Relaxed structures from a DFT study of an adlayer of SiCl on Si-terminated TiSi(210) (axes b < c < a)

They can include metastable forms and reference structures, such as a clean host or a free molecule. Learned potentials proposed many of the starting structures, and made any amorphous part.

A slab (Cl4Si36Ti32), relaxed in rev-vdW-DF2 with the first 36 atoms held:
72
Lattice="10.9641 0 0 -4.5495 8.8918 0 0 0 25" pbc="T T F"
Si -0.157 1.901 6
Si 4.657 3.206 6
Si -2.432 6.347 6
Si 2.382 7.652 6
Ti 2.087 3.151 6.142
Ti 6.984 4.295 6.142
Ti -0.188 7.597 6.142
Ti 4.709 8.741 6.142
Ti 1.447 0.019 6.636
Ti 6.344 1.162 6.636
Ti -0.828 4.465 6.636
Ti 4.069 5.608 6.636
Si 3.774 1.107 6.778
Si 8.588 2.413 6.778
Si 1.499 5.553 6.778
Si 6.313 6.859 6.778
Si 8.401 0.67 8.426
Si 2.251 1.975 8.426
Si 6.126 5.116 8.426
Si -0.024 6.421 8.426
Ti -0.319 1.92 8.568
Ti 4.578 3.064 8.568
Ti -2.594 6.366 8.568
Ti 2.303 7.51 8.568
Ti 7.73 3.234 9.062
Ti 1.663 4.377 9.062
Ti 5.455 7.68 9.062
Ti -0.612 8.823 9.062
Si 6.182 1.181 9.204
Si -0.907 4.322 9.204
Si 3.907 5.627 9.204
Si -3.182 8.768 9.204
Si -0.155 0.744 10.852
Si 3.72 3.885 10.852
Si -2.43 5.19 10.852
Si 1.445 8.331 10.852
Ti 8.234 0.7 11.009
Ti 5.962 5.116 11.026
Ti -0.091 6.268 11.037
Ti 2.166 1.825 11.053
Ti 5.326 2.001 11.524
Ti -0.742 3.156 11.506
Ti 3.042 6.433 11.471
Ti -3.002 7.586 11.499
Si 7.631 3.13 11.641
Si 5.388 7.542 11.609
Si -0.757 8.794 11.624
Si 1.516 4.345 11.677
Ti 3.607 3.8 13.331
Si 3.854 8.313 13.264
Ti -0.267 0.63 13.38
Ti -2.489 5.097 13.354
Ti 1.277 8.341 13.385
Si 6.193 3.942 13.507
Si -0.985 7.157 13.469
Si 1.298 2.709 13.556
Ti 2.94 0.811 13.79
Ti 7.92 1.871 13.816
Ti 0.686 5.294 13.942
Ti 5.628 6.402 13.862
Si 3.107 6.119 14.06
Si 5.215 1.867 14.176
Si -0.938 3.238 14.159
Si -3.175 7.648 14.225
Si 9.312 0.422 15.63
Si 6.758 0.737 15.74
Si 1.842 7.231 15.702
Si 4.277 7.005 16.071
Cl 0.565 5.655 16.493
Cl 10.127 1.214 17.401
Cl 6.152 1.212 17.677
Cl 4.496 6.15 17.957

A slab (Cl4Si36Ti32), relaxed in rev-vdW-DF2 with the first 36 atoms held:
72
Lattice="10.9641 0 0 -4.5495 8.8918 0 0 0 25" pbc="T T F"
Si -0.157 1.901 6
Si 4.657 3.206 6
Si -2.432 6.347 6
Si 2.382 7.652 6
Ti 2.087 3.151 6.142
Ti 6.984 4.295 6.142
Ti -0.188 7.597 6.142
Ti 4.709 8.741 6.142
Ti 1.447 0.019 6.636
Ti 6.344 1.162 6.636
Ti -0.828 4.465 6.636
Ti 4.069 5.608 6.636
Si 3.774 1.107 6.778
Si 8.588 2.413 6.778
Si 1.499 5.553 6.778
Si 6.313 6.859 6.778
Si 8.401 0.67 8.426
Si 2.251 1.975 8.426
Si 6.126 5.116 8.426
Si -0.024 6.421 8.426
Ti -0.319 1.92 8.568
Ti 4.578 3.064 8.568
Ti -2.594 6.366 8.568
Ti 2.303 7.51 8.568
Ti 7.73 3.234 9.062
Ti 1.663 4.377 9.062
Ti 5.455 7.68 9.062
Ti -0.612 8.823 9.062
Si 6.182 1.181 9.204
Si -0.907 4.322 9.204
Si 3.907 5.627 9.204
Si -3.182 8.768 9.204
Si -0.155 0.744 10.852
Si 3.72 3.885 10.852
Si -2.43 5.19 10.852
Si 1.445 8.331 10.852
Ti 8.24 0.679 11.023
Ti 2.166 1.834 11.03
Ti 5.965 5.125 11.023
Ti -0.108 6.28 11.029
Ti 5.329 2.015 11.484
Ti -0.732 3.146 11.499
Ti 3.054 6.46 11.484
Ti -3.007 7.592 11.499
Si 7.653 3.107 11.654
Si 1.512 4.374 11.652
Si 5.378 7.553 11.654
Si -0.763 8.82 11.653
Ti -0.166 0.631 13.342
Ti -2.44 5.078 13.342
Ti 3.607 3.934 13.359
Si 6.238 3.953 13.446
Ti 1.332 8.38 13.359
Si 3.962 8.399 13.446
Si 1.323 2.737 13.467
Si -0.952 7.183 13.468
Ti 2.913 0.826 13.949
Ti 7.877 1.885 13.95
Ti 0.638 5.271 13.948
Ti 5.603 6.331 13.948
Si 5.242 1.877 14.021
Si 2.967 6.323 14.022
Si -0.907 3.154 14.135
Si -3.181 7.6 14.136
Si 5.975 0.358 15.835
Si 3.705 4.805 15.835
Si 4.527 2.367 16.298
Si 2.252 6.808 16.3
Cl 2.627 1.169 16.389
Cl 7.904 1.435 16.399
Cl 0.357 5.601 16.388
Cl 5.631 5.886 16.398

A slab (Cl6Si38Ti32), relaxed in rev-vdW-DF2 with the first 36 atoms held:
76
Lattice="10.9641 0 0 -4.5495 8.8918 0 0 0 25" pbc="T T F"
Si -0.157 1.901 6
Si 4.657 3.206 6
Si -2.432 6.347 6
Si 2.382 7.652 6
Ti 2.087 3.151 6.142
Ti 6.984 4.295 6.142
Ti -0.188 7.597 6.142
Ti 4.709 8.741 6.142
Ti 1.447 0.019 6.636
Ti 6.344 1.162 6.636
Ti -0.828 4.465 6.636
Ti 4.069 5.608 6.636
Si 3.774 1.107 6.778
Si 8.588 2.413 6.778
Si 1.499 5.553 6.778
Si 6.313 6.859 6.778
Si 8.401 0.67 8.426
Si 2.251 1.975 8.426
Si 6.126 5.116 8.426
Si -0.024 6.421 8.426
Ti -0.319 1.92 8.568
Ti 4.578 3.064 8.568
Ti -2.594 6.366 8.568
Ti 2.303 7.51 8.568
Ti 7.73 3.234 9.062
Ti 1.663 4.377 9.062
Ti 5.455 7.68 9.062
Ti -0.612 8.823 9.062
Si 6.182 1.181 9.204
Si -0.907 4.322 9.204
Si 3.907 5.627 9.204
Si -3.182 8.768 9.204
Si -0.155 0.744 10.852
Si 3.72 3.885 10.852
Si -2.43 5.19 10.852
Si 1.445 8.331 10.852
Ti 8.238 0.701 11.015
Ti 5.966 5.109 11.025
Ti -0.095 6.272 11.043
Ti 2.157 1.829 11.053
Ti -3.012 7.581 11.447
Ti 5.322 1.994 11.511
Ti -0.739 3.151 11.516
Ti 3.048 6.434 11.496
Si 7.63 3.122 11.634
Si 5.371 7.55 11.586
Si 1.511 4.356 11.674
Si -0.766 8.809 11.654
Ti 3.603 3.833 13.331
Si 3.882 8.335 13.288
Ti -0.254 0.627 13.43
Ti -2.472 5.051 13.363
Ti 1.311 8.351 13.384
Si 1.301 2.725 13.523
Si 6.204 3.931 13.498
Si -0.906 7.139 13.459
Ti 7.913 1.866 13.839
Ti 5.577 6.336 13.798
Ti 2.912 0.807 13.941
Si -3.162 7.572 13.931
Ti 0.701 5.277 13.971
Si 5.206 1.885 14.118
Si 3.092 6.147 14.104
Si -0.924 3.229 14.179
Si 6.603 0.817 15.742
Si 1.827 7.305 15.716
Si 9.269 0.655 15.763
Si -3.801 8.845 15.788
Si 6.938 6.494 15.894
Si 4.312 7.188 16.053
Cl 2.578 0.977 16.485
Cl 0.582 5.718 16.532
Cl 7.994 5.336 17.247
Cl 9.601 1.728 17.572
Cl 5.918 1.295 17.654
Cl 4.387 6.246 17.933

A slab (Cl6Si38Ti32), relaxed in rev-vdW-DF2 with the first 36 atoms held:
76
Lattice="10.9641 0 0 -4.5495 8.8918 0 0 0 25" pbc="T T F"
Si -0.157 1.901 6
Si 4.657 3.206 6
Si -2.432 6.347 6
Si 2.382 7.652 6
Ti 2.087 3.151 6.142
Ti 6.984 4.295 6.142
Ti -0.188 7.597 6.142
Ti 4.709 8.741 6.142
Ti 1.447 0.019 6.636
Ti 6.344 1.162 6.636
Ti -0.828 4.465 6.636
Ti 4.069 5.608 6.636
Si 3.774 1.107 6.778
Si 8.588 2.413 6.778
Si 1.499 5.553 6.778
Si 6.313 6.859 6.778
Si 8.401 0.67 8.426
Si 2.251 1.975 8.426
Si 6.126 5.116 8.426
Si -0.024 6.421 8.426
Ti -0.319 1.92 8.568
Ti 4.578 3.064 8.568
Ti -2.594 6.366 8.568
Ti 2.303 7.51 8.568
Ti 7.73 3.234 9.062
Ti 1.663 4.377 9.062
Ti 5.455 7.68 9.062
Ti -0.612 8.823 9.062
Si 6.182 1.181 9.204
Si -0.907 4.322 9.204
Si 3.907 5.627 9.204
Si -3.182 8.768 9.204
Si -0.155 0.744 10.852
Si 3.72 3.885 10.852
Si -2.43 5.19 10.852
Si 1.445 8.331 10.852
Ti 8.235 0.677 11.035
Ti 5.958 5.153 11.009
Ti -0.106 6.265 11.034
Ti 2.164 1.828 11.055
Ti 5.316 1.984 11.506
Ti -0.726 3.16 11.458
Ti 3.041 6.44 11.486
Ti -3.029 7.568 11.524
Si 7.653 3.094 11.581
Si 5.338 7.577 11.628
Si -0.769 8.792 11.63
Si 1.521 4.366 11.672
Si 6.193 3.891 13.267
Ti 1.309 8.331 13.341
Ti -0.228 0.631 13.394
Ti 3.634 3.957 13.417
Ti -2.514 5.059 13.37
Si 1.375 2.733 13.548
Si -0.977 7.164 13.466
Si 3.885 8.366 13.483
Ti 2.93 0.787 13.809
Ti 7.778 1.89 13.807
Ti 5.581 6.304 13.788
Ti 0.652 5.26 13.941
Si -0.94 3.078 13.973
Si 5.212 1.795 14.157
Si 2.944 6.329 14.156
Si -3.224 7.688 14.2
Si 9.802 0.721 15.692
Si -1.543 4.51 15.717
Si 5.087 4.553 15.74
Si 7.251 5.788 15.662
Si 6.47 2.634 16.093
Cl 0.239 5.532 16.465
Si 8.837 2.543 16.805
Cl 4.536 8.083 16.975
Cl 3.969 4.798 17.486
Cl 5.631 1.409 17.578
Cl 7.658 6.405 17.628
Cl 8.812 2.525 18.881

A slab (Cl6Si38Ti32), relaxed in rev-vdW-DF2 with the first 36 atoms held:
76
Lattice="10.9641 0 0 -4.5495 8.8918 0 0 0 25" pbc="T T F"
Si -0.157 1.901 6
Si 4.657 3.206 6
Si -2.432 6.347 6
Si 2.382 7.652 6
Ti 2.087 3.151 6.142
Ti 6.984 4.295 6.142
Ti -0.188 7.597 6.142
Ti 4.709 8.741 6.142
Ti 1.447 0.019 6.636
Ti 6.344 1.162 6.636
Ti -0.828 4.465 6.636
Ti 4.069 5.608 6.636
Si 3.774 1.107 6.778
Si 8.588 2.413 6.778
Si 1.499 5.553 6.778
Si 6.313 6.859 6.778
Si 8.401 0.67 8.426
Si 2.251 1.975 8.426
Si 6.126 5.116 8.426
Si -0.024 6.421 8.426
Ti -0.319 1.92 8.568
Ti 4.578 3.064 8.568
Ti -2.594 6.366 8.568
Ti 2.303 7.51 8.568
Ti 7.73 3.234 9.062
Ti 1.663 4.377 9.062
Ti 5.455 7.68 9.062
Ti -0.612 8.823 9.062
Si 6.182 1.181 9.204
Si -0.907 4.322 9.204
Si 3.907 5.627 9.204
Si -3.182 8.768 9.204
Si -0.155 0.744 10.852
Si 3.72 3.885 10.852
Si -2.43 5.19 10.852
Si 1.445 8.331 10.852
Ti 8.236 0.698 11.009
Ti 2.175 1.814 11.044
Ti 5.955 5.122 11.027
Ti -0.106 6.284 11.035
Ti 5.326 1.993 11.496
Ti -0.753 3.156 11.49
Ti 3.05 6.442 11.474
Ti -3.009 7.584 11.473
Si 7.622 3.123 11.621
Si 1.522 4.382 11.626
Si 5.385 7.546 11.607
Si -0.763 8.793 11.649
Si 1.275 2.671 13.306
Ti -2.494 5.067 13.339
Si 3.866 8.332 13.283
Ti 1.278 8.315 13.397
Ti -0.251 0.617 13.467
Ti 3.571 3.821 13.46
Si 6.187 3.917 13.488
Si -1 7.144 13.49
Ti 7.885 1.874 13.8
Ti 5.578 6.354 13.834
Ti 2.919 0.77 13.876
Ti 0.714 5.288 13.857
Si 5.224 1.829 14.09
Si 3.081 6.196 14.112
Si -3.229 7.523 14.129
Si -0.93 3.246 14.159
Si 0.927 1.43 15.581
Si 1.558 3.713 15.599
Si 6.711 0.607 15.673
Si 9.26 0.677 15.716
Si 1.639 7.132 15.764
Si 4.314 7.21 16.058
Cl 2.711 0.445 16.431
Cl 3.592 3.789 16.355
Cl 6.039 1.265 17.529
Cl 9.544 1.604 17.614
Cl 0.693 6.728 17.574
Cl 4.591 6.628 18.04

A slab (Cl7Si39Ti32), relaxed in rev-vdW-DF2 with the first 36 atoms held:
78
Lattice="10.9641 0 0 -4.5495 8.8918 0 0 0 25" pbc="T T F"
Si -0.157 1.901 6
Si 4.657 3.206 6
Si -2.432 6.347 6
Si 2.382 7.652 6
Ti 2.087 3.151 6.142
Ti 6.984 4.295 6.142
Ti -0.188 7.597 6.142
Ti 4.709 8.741 6.142
Ti 1.447 0.019 6.636
Ti 6.344 1.162 6.636
Ti -0.828 4.465 6.636
Ti 4.069 5.608 6.636
Si 3.774 1.107 6.778
Si 8.588 2.413 6.778
Si 1.499 5.553 6.778
Si 6.313 6.859 6.778
Si 8.401 0.67 8.426
Si 2.251 1.975 8.426
Si 6.126 5.116 8.426
Si -0.024 6.421 8.426
Ti -0.319 1.92 8.568
Ti 4.578 3.064 8.568
Ti -2.594 6.366 8.568
Ti 2.303 7.51 8.568
Ti 7.73 3.234 9.062
Ti 1.663 4.377 9.062
Ti 5.455 7.68 9.062
Ti -0.612 8.823 9.062
Si 6.182 1.181 9.204
Si -0.907 4.322 9.204
Si 3.907 5.627 9.204
Si -3.182 8.768 9.204
Si -0.155 0.744 10.852
Si 3.72 3.885 10.852
Si -2.43 5.19 10.852
Si 1.445 8.331 10.852
Ti 8.234 0.671 11.03
Ti 5.962 5.143 11.008
Ti -0.115 6.278 11.038
Ti 2.165 1.825 11.057
Ti 5.327 1.983 11.509
Ti -0.717 3.156 11.454
Ti 3.042 6.449 11.49
Ti -3.027 7.571 11.499
Si 7.666 3.082 11.595
Si 1.521 4.391 11.641
Si 5.34 7.573 11.617
Si -0.771 8.806 11.673
Si 6.199 3.877 13.27
Ti 1.325 8.321 13.348
Ti -0.222 0.63 13.393
Si 1.395 2.73 13.44
Ti 3.642 3.952 13.418
Ti -2.512 5.052 13.377
Si -0.97 7.158 13.466
Si 3.892 8.352 13.475
Ti 7.819 1.883 13.844
Ti 5.557 6.282 13.756
Ti 0.668 5.253 13.937
Ti 2.901 0.769 13.967
Si -0.916 3.099 13.978
Si -3.253 7.618 14.112
Si 5.237 1.788 14.185
Si 2.955 6.325 14.172
Si 7.202 5.759 15.628
Si 9.743 0.782 15.719
Si -1.527 4.572 15.703
Si 5.02 4.564 15.719
Si 0.973 1.964 15.755
Si 6.431 2.674 16.143
Cl 2.711 0.594 16.425
Cl 0.191 5.666 16.468
Si 8.771 2.642 16.789
Cl 4.703 8.146 17.077
Cl 3.913 4.845 17.47
Cl 7.629 6.317 17.608
Cl 5.694 1.486 17.701
Cl 8.895 2.555 18.857

A slab (Cl7Si39Ti32), relaxed in rev-vdW-DF2 with the first 36 atoms held:
78
Lattice="10.9641 0 0 -4.5495 8.8918 0 0 0 25" pbc="T T F"
Si -0.157 1.901 6
Si 4.657 3.206 6
Si -2.432 6.347 6
Si 2.382 7.652 6
Ti 2.087 3.151 6.142
Ti 6.984 4.295 6.142
Ti -0.188 7.597 6.142
Ti 4.709 8.741 6.142
Ti 1.447 0.019 6.636
Ti 6.344 1.162 6.636
Ti -0.828 4.465 6.636
Ti 4.069 5.608 6.636
Si 3.774 1.107 6.778
Si 8.588 2.413 6.778
Si 1.499 5.553 6.778
Si 6.313 6.859 6.778
Si 8.401 0.67 8.426
Si 2.251 1.975 8.426
Si 6.126 5.116 8.426
Si -0.024 6.421 8.426
Ti -0.319 1.92 8.568
Ti 4.578 3.064 8.568
Ti -2.594 6.366 8.568
Ti 2.303 7.51 8.568
Ti 7.73 3.234 9.062
Ti 1.663 4.377 9.062
Ti 5.455 7.68 9.062
Ti -0.612 8.823 9.062
Si 6.182 1.181 9.204
Si -0.907 4.322 9.204
Si 3.907 5.627 9.204
Si -3.182 8.768 9.204
Si -0.155 0.744 10.852
Si 3.72 3.885 10.852
Si -2.43 5.19 10.852
Si 1.445 8.331 10.852
Ti 8.231 0.687 11.016
Ti 5.954 5.116 11.028
Ti -0.082 6.271 11.009
Ti 2.155 1.851 11.054
Ti 5.324 2.007 11.462
Ti -0.765 3.137 11.522
Ti 3.058 6.438 11.499
Ti -3.014 7.599 11.52
Si 7.619 3.127 11.609
Si 5.375 7.552 11.611
Si -0.765 8.847 11.644
Si 1.496 4.367 11.688
Si -0.947 7.092 13.297
Ti 1.362 8.361 13.344
Ti -0.189 0.635 13.417
Ti 3.584 3.921 13.393
Ti -2.476 5.066 13.358
Si 3.933 8.357 13.36
Si 1.308 2.713 13.5
Si 6.234 3.96 13.489
Ti 7.838 1.865 13.798
Ti 5.6 6.37 13.838
Ti 2.991 0.807 13.939
Si 5.248 1.904 14.017
Ti 0.658 5.293 14.016
Si 2.954 6.336 14.148
Si -0.931 3.199 14.216
Si -3.132 7.597 14.155
Si -0.018 8.137 15.382
Si 4.569 5.066 15.643
Si 6.642 0.516 15.725
Si 9.37 1.255 15.695
Si 3.127 2.893 15.691
Si 5.955 7.957 15.743
Cl -0.077 6.252 16.428
Si 4.423 1.24 16.663
Cl 1.572 3.383 17.017
Cl 2.869 8.236 17.336
Cl 9.517 2.113 17.586
Cl -3.99 7.918 17.563
Cl 4.467 5.182 17.716
Cl 3.953 0.743 18.625

A slab (Cl7Si39Ti32), relaxed in rev-vdW-DF2 with the first 36 atoms held:
78
Lattice="10.9641 0 0 -4.5495 8.8918 0 0 0 25" pbc="T T F"
Si -0.157 1.901 6
Si 4.657 3.206 6
Si -2.432 6.347 6
Si 2.382 7.652 6
Ti 2.087 3.151 6.142
Ti 6.984 4.295 6.142
Ti -0.188 7.597 6.142
Ti 4.709 8.741 6.142
Ti 1.447 0.019 6.636
Ti 6.344 1.162 6.636
Ti -0.828 4.465 6.636
Ti 4.069 5.608 6.636
Si 3.774 1.107 6.778
Si 8.588 2.413 6.778
Si 1.499 5.553 6.778
Si 6.313 6.859 6.778
Si 8.401 0.67 8.426
Si 2.251 1.975 8.426
Si 6.126 5.116 8.426
Si -0.024 6.421 8.426
Ti -0.319 1.92 8.568
Ti 4.578 3.064 8.568
Ti -2.594 6.366 8.568
Ti 2.303 7.51 8.568
Ti 7.73 3.234 9.062
Ti 1.663 4.377 9.062
Ti 5.455 7.68 9.062
Ti -0.612 8.823 9.062
Si 6.182 1.181 9.204
Si -0.907 4.322 9.204
Si 3.907 5.627 9.204
Si -3.182 8.768 9.204
Si -0.155 0.744 10.852
Si 3.72 3.885 10.852
Si -2.43 5.19 10.852
Si 1.445 8.331 10.852
Ti 8.237 0.669 11.008
Ti 2.171 1.825 11.042
Ti 5.965 5.126 10.988
Ti -0.102 6.27 11.043
Ti 5.31 1.992 11.504
Ti -0.734 3.144 11.496
Ti 3.034 6.454 11.5
Ti -3.019 7.589 11.498
Si 7.67 3.089 11.603
Si 1.506 4.36 11.647
Si 5.376 7.548 11.611
Si -0.767 8.791 11.651
Si 6.151 3.897 13.243
Ti 3.567 3.888 13.339
Si 3.919 8.338 13.346
Ti -0.225 0.63 13.412
Si 1.321 2.696 13.445
Ti 1.319 8.334 13.368
Ti -2.482 5.067 13.458
Si -0.93 7.145 13.471
Ti 5.647 6.286 13.8
Ti 2.962 0.816 13.908
Ti 7.903 1.916 13.855
Ti 0.737 5.276 13.936
Si 5.347 1.78 14.125
Si -0.858 3.203 14.119
Si 3.147 6.224 14.133
Si -3.16 7.638 14.092
Si 3.825 2.757 15.557
Si 7.125 3.694 15.567
Si 1.755 7.182 15.633
Si 5.965 7.81 15.748
Si 9.431 1.006 15.753
Si 4.996 4.815 15.834
Si 7.07 0.464 15.859
Cl -2.433 5.15 16.286
Cl 2.724 1.211 16.525
Cl 0.7 5.589 16.585
Cl -1.045 2.076 17.487
Cl 6.236 1.189 17.649
Cl 6.956 7.816 17.598
Cl 4.292 5.405 17.726

A slab (Cl7Si39Ti32), relaxed in rev-vdW-DF2 with the first 36 atoms held:
78
Lattice="10.9641 0 0 -4.5495 8.8918 0 0 0 25" pbc="T T F"
Si -0.157 1.901 6
Si 4.657 3.206 6
Si -2.432 6.347 6
Si 2.382 7.652 6
Ti 2.087 3.151 6.142
Ti 6.984 4.295 6.142
Ti -0.188 7.597 6.142
Ti 4.709 8.741 6.142
Ti 1.447 0.019 6.636
Ti 6.344 1.162 6.636
Ti -0.828 4.465 6.636
Ti 4.069 5.608 6.636
Si 3.774 1.107 6.778
Si 8.588 2.413 6.778
Si 1.499 5.553 6.778
Si 6.313 6.859 6.778
Si 8.401 0.67 8.426
Si 2.251 1.975 8.426
Si 6.126 5.116 8.426
Si -0.024 6.421 8.426
Ti -0.319 1.92 8.568
Ti 4.578 3.064 8.568
Ti -2.594 6.366 8.568
Ti 2.303 7.51 8.568
Ti 7.73 3.234 9.062
Ti 1.663 4.377 9.062
Ti 5.455 7.68 9.062
Ti -0.612 8.823 9.062
Si 6.182 1.181 9.204
Si -0.907 4.322 9.204
Si 3.907 5.627 9.204
Si -3.182 8.768 9.204
Si -0.155 0.744 10.852
Si 3.72 3.885 10.852
Si -2.43 5.19 10.852
Si 1.445 8.331 10.852
Ti 8.238 0.663 11.016
Ti 5.963 5.147 11.004
Ti -0.116 6.282 11.033
Ti 2.152 1.826 11.076
Ti 5.322 1.985 11.515
Ti -0.72 3.151 11.467
Ti 3.048 6.448 11.48
Ti -3.024 7.572 11.507
Si 7.664 3.083 11.575
Si 1.521 4.394 11.633
Si 5.348 7.568 11.62
Si -0.776 8.811 11.662
Si 6.208 3.884 13.248
Ti 1.32 8.328 13.346
Ti -0.214 0.612 13.44
Ti 3.65 3.969 13.402
Ti -2.483 5.032 13.389
Si 3.891 8.347 13.445
Si 1.407 2.779 13.475
Si -0.973 7.169 13.463
Ti 7.807 1.879 13.809
Ti 5.583 6.28 13.783
Ti 2.906 0.788 13.94
Ti 0.677 5.295 13.915
Si -0.9 3.102 13.987
Si -3.224 7.605 14.132
Si 5.212 1.799 14.172
Si 2.968 6.327 14.154
Si 0.829 1.498 15.596
Si 9.211 0.84 15.719
Si 5.112 4.484 15.701
Si 7.227 5.736 15.67
Si -1.486 4.504 15.793
Si 6.725 2.679 15.934
Cl 0.273 5.774 16.36
Cl 2.706 0.744 16.524
Si -0.737 2.584 16.957
Cl 4.284 8.141 17.04
Cl 4.005 4.68 17.458
Cl 7.571 6.407 17.627
Cl 6.447 1.867 17.838
Cl -0.492 2.724 18.999

A slab (Cl9Si41Ti32), relaxed in rev-vdW-DF2 with the first 36 atoms held:
82
Lattice="10.9641 0 0 -4.5495 8.8918 0 0 0 25" pbc="T T F"
Si -0.157 1.901 6
Si 4.657 3.206 6
Si -2.432 6.347 6
Si 2.382 7.652 6
Ti 2.087 3.151 6.142
Ti 6.984 4.295 6.142
Ti -0.188 7.597 6.142
Ti 4.709 8.741 6.142
Ti 1.447 0.019 6.636
Ti 6.344 1.162 6.636
Ti -0.828 4.465 6.636
Ti 4.069 5.608 6.636
Si 3.774 1.107 6.778
Si 8.588 2.413 6.778
Si 1.499 5.553 6.778
Si 6.313 6.859 6.778
Si 8.401 0.67 8.426
Si 2.251 1.975 8.426
Si 6.126 5.116 8.426
Si -0.024 6.421 8.426
Ti -0.319 1.92 8.568
Ti 4.578 3.064 8.568
Ti -2.594 6.366 8.568
Ti 2.303 7.51 8.568
Ti 7.73 3.234 9.062
Ti 1.663 4.377 9.062
Ti 5.455 7.68 9.062
Ti -0.612 8.823 9.062
Si 6.182 1.181 9.204
Si -0.907 4.322 9.204
Si 3.907 5.627 9.204
Si -3.182 8.768 9.204
Si -0.155 0.744 10.852
Si 3.72 3.885 10.852
Si -2.43 5.19 10.852
Si 1.445 8.331 10.852
Ti 8.227 0.663 11.021
Ti 2.177 1.833 11.037
Ti 5.965 5.135 10.967
Ti -0.107 6.281 11.031
Ti 5.328 1.997 11.455
Ti -0.738 3.128 11.494
Ti 3.062 6.467 11.509
Ti -3.011 7.598 11.534
Si 7.669 3.076 11.62
Si 5.384 7.55 11.635
Si 1.498 4.399 11.651
Si -0.762 8.811 11.677
Si 6.109 3.933 13.187
Ti 3.573 4.006 13.323
Ti -0.157 0.63 13.387
Si 1.314 2.689 13.367
Ti -2.557 5.04 13.394
Ti 1.318 8.357 13.424
Si 3.942 8.414 13.383
Si -0.925 7.051 13.453
Ti 2.944 0.813 13.938
Ti 5.63 6.332 13.911
Si 5.145 1.936 14.003
Ti 0.761 5.211 14.001
Ti 7.73 1.995 14.06
Si -0.905 3.194 14.137
Si 2.996 6.396 14.166
Si -3.122 7.614 14.163
Si 2.726 3.18 15.463
Si 7.146 4.48 15.58
Si -0.036 8.358 15.565
Si 6.894 0.231 15.717
Si 9.563 1.307 15.675
Si 4.624 4.851 15.695
Si 5.972 7.993 15.765
Si 6.099 2.413 16.427
Cl 1.172 4.28 16.467
Si 3.87 1.522 16.584
Cl -0.364 6.982 17.076
Cl 8.019 5.076 17.365
Cl 2.998 8.104 17.409
Cl 9.874 2.115 17.559
Cl 4.259 5.162 17.724
Cl 6.831 8.052 17.651
Cl 3.14 1.218 18.491
Cl 6.499 2.424 18.484

A slab (Cl9Si41Ti32), relaxed in rev-vdW-DF2 with the first 36 atoms held:
82
Lattice="10.9641 0 0 -4.5495 8.8918 0 0 0 25" pbc="T T F"
Si -0.157 1.901 6
Si 4.657 3.206 6
Si -2.432 6.347 6
Si 2.382 7.652 6
Ti 2.087 3.151 6.142
Ti 6.984 4.295 6.142
Ti -0.188 7.597 6.142
Ti 4.709 8.741 6.142
Ti 1.447 0.019 6.636
Ti 6.344 1.162 6.636
Ti -0.828 4.465 6.636
Ti 4.069 5.608 6.636
Si 3.774 1.107 6.778
Si 8.588 2.413 6.778
Si 1.499 5.553 6.778
Si 6.313 6.859 6.778
Si 8.401 0.67 8.426
Si 2.251 1.975 8.426
Si 6.126 5.116 8.426
Si -0.024 6.421 8.426
Ti -0.319 1.92 8.568
Ti 4.578 3.064 8.568
Ti -2.594 6.366 8.568
Ti 2.303 7.51 8.568
Ti 7.73 3.234 9.062
Ti 1.663 4.377 9.062
Ti 5.455 7.68 9.062
Ti -0.612 8.823 9.062
Si 6.182 1.181 9.204
Si -0.907 4.322 9.204
Si 3.907 5.627 9.204
Si -3.182 8.768 9.204
Si -0.155 0.744 10.852
Si 3.72 3.885 10.852
Si -2.43 5.19 10.852
Si 1.445 8.331 10.852
Ti 8.227 0.663 11.021
Ti 2.177 1.833 11.037
Ti 5.965 5.135 10.967
Ti -0.107 6.281 11.031
Ti 5.328 1.996 11.456
Ti -0.738 3.128 11.494
Ti 3.062 6.466 11.51
Ti -3.011 7.598 11.534
Si 7.669 3.076 11.62
Si 5.384 7.55 11.635
Si 1.498 4.399 11.65
Si -0.762 8.811 11.678
Si 6.109 3.934 13.187
Ti 3.573 4.005 13.323
Ti -0.157 0.629 13.388
Si 1.314 2.687 13.365
Ti -2.557 5.04 13.394
Ti 1.317 8.358 13.424
Si 3.941 8.414 13.382
Si -0.923 7.05 13.453
Ti 2.945 0.813 13.94
Ti 5.631 6.333 13.911
Si 5.147 1.937 14.004
Ti 0.762 5.21 13.999
Ti 7.733 1.996 14.056
Si -0.904 3.196 14.137
Si 2.995 6.396 14.167
Si -3.12 7.614 14.162
Si 2.725 3.182 15.462
Si 7.143 4.481 15.581
Si -0.036 8.363 15.569
Si 6.893 0.234 15.717
Si 9.566 1.311 15.673
Si 4.622 4.855 15.694
Si 5.976 7.993 15.764
Si 6.102 2.414 16.43
Cl 1.171 4.287 16.465
Si 3.873 1.53 16.587
Cl -0.362 6.99 17.083
Cl 8.025 5.079 17.361
Cl 3.005 8.102 17.403
Cl -1.082 2.115 17.558
Cl 4.261 5.162 17.725
Cl 6.834 8.051 17.65
Cl 3.143 1.229 18.496
Cl 6.509 2.424 18.486
